Relaxed structures from a DFT study of AlH2Cl adsorbed on Al-terminated RuAl(100)

They can include metastable forms and reference structures, such as a clean host or a free molecule. Learned potentials proposed many of the starting structures, and made any amorphous part.

A slab (Al49ClH2Ru36), relaxed in rev-vdW-DF2 with the first 48 atoms held:
88
Lattice="10.7907 0 0 -4.1503 9.9606 0 0 0 25" pbc="T T F"
Al 0 0 6
Al 4.15 0.83 6
Al 8.3 1.66 6
Al 1.66 2.49 6
Al 5.81 3.32 6
Al -0.83 4.15 6
Al 3.32 4.98 6
Al 7.471 5.81 6
Al 0.83 6.64 6
Al 4.98 7.471 6
Al -1.66 8.3 6
Al 2.49 9.131 6
Ru 2.075 0.415 7.496
Ru 6.225 1.245 7.496
Ru -0.415 2.075 7.496
Ru 3.735 2.905 7.496
Ru 7.886 3.735 7.496
Ru 1.245 4.565 7.496
Ru 5.395 5.395 7.496
Ru -1.245 6.225 7.496
Ru 2.905 7.056 7.496
Ru 7.055 7.886 7.496
Ru 0.415 8.716 7.496
Ru 4.565 9.546 7.496
Al 0 0 8.993
Al 4.15 0.83 8.993
Al 8.3 1.66 8.993
Al 1.66 2.49 8.993
Al 5.81 3.32 8.993
Al -0.83 4.15 8.993
Al 3.32 4.98 8.993
Al 7.471 5.81 8.993
Al 0.83 6.64 8.993
Al 4.98 7.471 8.993
Al -1.66 8.3 8.993
Al 2.49 9.131 8.993
Ru 2.075 0.415 10.489
Ru 6.225 1.245 10.489
Ru -0.415 2.075 10.489
Ru 3.735 2.905 10.489
Ru 7.886 3.735 10.489
Ru 1.245 4.565 10.489
Ru 5.395 5.395 10.489
Ru -1.245 6.225 10.489
Ru 2.905 7.056 10.489
Ru 7.055 7.886 10.489
Ru 0.415 8.716 10.489
Ru 4.565 9.546 10.489
Al 0.027 0.005 12.005
Al 4.12 0.831 11.986
Al 8.316 1.664 11.961
Al 1.666 2.463 12.005
Al 5.804 3.32 11.961
Al -0.828 4.134 11.961
Al 3.321 4.976 11.962
Al 7.468 5.816 11.961
Al 0.83 6.642 11.953
Al 4.984 7.471 11.962
Al -1.673 8.328 11.986
Al 2.489 9.131 11.954
Ru 6.244 1.251 13.499
Ru -0.394 2.061 13.531
Ru 3.724 2.903 13.528
Ru 7.879 3.739 13.52
Ru 1.242 4.583 13.509
Ru 5.397 5.395 13.506
Ru -1.244 6.206 13.499
Ru 2.903 7.057 13.512
Ru 7.053 7.897 13.528
Ru 0.413 8.717 13.494
Ru 4.549 9.541 13.51
Ru 2.065 0.423 13.871
Al 4.265 0.844 14.806
Al 8.32 1.672 14.774
Al 5.799 3.324 14.781
Al -0.834 4.128 14.774
Al 3.328 4.987 14.781
Al 7.463 5.82 14.781
Al 0.831 6.653 14.776
Al 4.977 7.46 14.781
Al -1.63 8.19 14.805
Al 2.479 9.125 14.777
Al 1.634 2.663 14.925
Al 6.473 9.918 14.927
Al 1.825 0.587 16.409
H 0.187 0.117 16.693
H 1.619 2.28 16.689
Cl -1.054 9.735 17.948

A slab (Al49ClH2Ru36), relaxed in rev-vdW-DF2 with the first 48 atoms held:
88
Lattice="10.7907 0 0 -4.1503 9.9606 0 0 0 25" pbc="T T F"
Al 0 0 6
Al 4.15 0.83 6
Al 8.3 1.66 6
Al 1.66 2.49 6
Al 5.81 3.32 6
Al -0.83 4.15 6
Al 3.32 4.98 6
Al 7.471 5.81 6
Al 0.83 6.64 6
Al 4.98 7.471 6
Al -1.66 8.3 6
Al 2.49 9.131 6
Ru 2.075 0.415 7.496
Ru 6.225 1.245 7.496
Ru -0.415 2.075 7.496
Ru 3.735 2.905 7.496
Ru 7.886 3.735 7.496
Ru 1.245 4.565 7.496
Ru 5.395 5.395 7.496
Ru -1.245 6.225 7.496
Ru 2.905 7.056 7.496
Ru 7.055 7.886 7.496
Ru 0.415 8.716 7.496
Ru 4.565 9.546 7.496
Al 0 0 8.993
Al 4.15 0.83 8.993
Al 8.3 1.66 8.993
Al 1.66 2.49 8.993
Al 5.81 3.32 8.993
Al -0.83 4.15 8.993
Al 3.32 4.98 8.993
Al 7.471 5.81 8.993
Al 0.83 6.64 8.993
Al 4.98 7.471 8.993
Al -1.66 8.3 8.993
Al 2.49 9.131 8.993
Ru 2.075 0.415 10.489
Ru 6.225 1.245 10.489
Ru -0.415 2.075 10.489
Ru 3.735 2.905 10.489
Ru 7.886 3.735 10.489
Ru 1.245 4.565 10.489
Ru 5.395 5.395 10.489
Ru -1.245 6.225 10.489
Ru 2.905 7.056 10.489
Ru 7.055 7.886 10.489
Ru 0.415 8.716 10.489
Ru 4.565 9.546 10.489
Al 4.152 0.83 11.954
Al 8.313 1.633 11.987
Al 1.656 2.489 11.962
Al 5.811 3.319 11.954
Al -0.828 4.144 11.961
Al 3.32 4.984 11.962
Al 7.468 5.826 11.961
Al 0.836 6.64 11.961
Al 4.975 7.498 12.005
Al -1.676 8.296 11.961
Al 2.52 9.129 11.987
Al 6.613 9.955 12.005
Ru 2.092 0.419 13.509
Ru 6.228 1.243 13.494
Ru -0.412 2.064 13.528
Ru 3.738 2.903 13.512
Ru 7.884 3.754 13.499
Ru 1.244 4.566 13.506
Ru 5.398 5.378 13.509
Ru -1.239 6.221 13.519
Ru 2.917 7.057 13.528
Ru 7.034 7.9 13.53
Ru 0.397 8.709 13.499
Ru 4.577 9.538 13.872
Al 4.162 0.836 14.776
Al 8.27 1.771 14.806
Al 1.664 2.5 14.78
Al 5.81 3.308 14.776
Al -0.822 4.141 14.781
Al 3.312 4.973 14.78
Al 7.474 5.833 14.774
Al 0.842 6.637 14.781
Al -1.68 8.289 14.774
Al 2.376 9.116 14.806
Al 0.17 0.042 14.926
Al 5.007 7.298 14.926
Al 4.819 9.377 16.408
H 5.016 7.68 16.689
H 6.461 9.847 16.689
Cl 7.717 0.252 17.948

A slab (Al49ClH2Ru36), relaxed in rev-vdW-DF2 with the first 48 atoms held:
88
Lattice="10.7907 0 0 -4.1503 9.9606 0 0 0 25" pbc="T T F"
Al 0 0 6
Al 4.15 0.83 6
Al 8.3 1.66 6
Al 1.66 2.49 6
Al 5.81 3.32 6
Al -0.83 4.15 6
Al 3.32 4.98 6
Al 7.471 5.81 6
Al 0.83 6.64 6
Al 4.98 7.471 6
Al -1.66 8.3 6
Al 2.49 9.131 6
Ru 2.075 0.415 7.496
Ru 6.225 1.245 7.496
Ru -0.415 2.075 7.496
Ru 3.735 2.905 7.496
Ru 7.886 3.735 7.496
Ru 1.245 4.565 7.496
Ru 5.395 5.395 7.496
Ru -1.245 6.225 7.496
Ru 2.905 7.056 7.496
Ru 7.055 7.886 7.496
Ru 0.415 8.716 7.496
Ru 4.565 9.546 7.496
Al 0 0 8.993
Al 4.15 0.83 8.993
Al 8.3 1.66 8.993
Al 1.66 2.49 8.993
Al 5.81 3.32 8.993
Al -0.83 4.15 8.993
Al 3.32 4.98 8.993
Al 7.471 5.81 8.993
Al 0.83 6.64 8.993
Al 4.98 7.471 8.993
Al -1.66 8.3 8.993
Al 2.49 9.131 8.993
Ru 2.075 0.415 10.489
Ru 6.225 1.245 10.489
Ru -0.415 2.075 10.489
Ru 3.735 2.905 10.489
Ru 7.886 3.735 10.489
Ru 1.245 4.565 10.489
Ru 5.395 5.395 10.489
Ru -1.245 6.225 10.489
Ru 2.905 7.056 10.489
Ru 7.055 7.886 10.489
Ru 0.415 8.716 10.489
Ru 4.565 9.546 10.489
Al 0.005 0 11.962
Al 4.177 0.841 12.002
Al 8.27 1.659 12.001
Al 1.662 2.492 11.969
Al 5.815 3.295 12.002
Al -0.835 4.149 11.966
Al 3.324 4.966 11.962
Al 7.47 5.803 11.966
Al 0.827 6.646 11.96
Al 4.985 7.473 11.963
Al -1.663 8.303 11.961
Al 2.484 9.162 12
Ru 2.074 0.413 13.522
Ru -0.416 2.074 13.515
Ru 3.741 2.897 13.525
Ru 7.881 3.725 13.527
Ru 1.239 4.577 13.52
Ru 5.395 5.396 13.522
Ru -1.242 6.232 13.504
Ru 2.906 7.043 13.489
Ru 7.061 7.883 13.523
Ru 0.412 8.733 13.503
Ru 4.566 9.56 13.501
Ru 6.224 1.258 13.72
Al 1.664 2.5 14.773
Al -0.843 4.156 14.776
Al 3.32 4.966 14.776
Al 7.48 5.799 14.778
Al 0.826 6.669 14.778
Al 4.974 7.487 14.773
Al -1.645 8.3 14.788
Al 6.63 9.956 14.782
Al 4.064 0.818 14.943
Al 8.387 1.681 14.943
Al 5.793 3.402 14.916
Al 2.514 9.023 14.889
Al 6.26 1.078 16.451
H 4.468 0.8 16.642
H 8.024 1.511 16.642
Cl 5.828 3.231 17.292
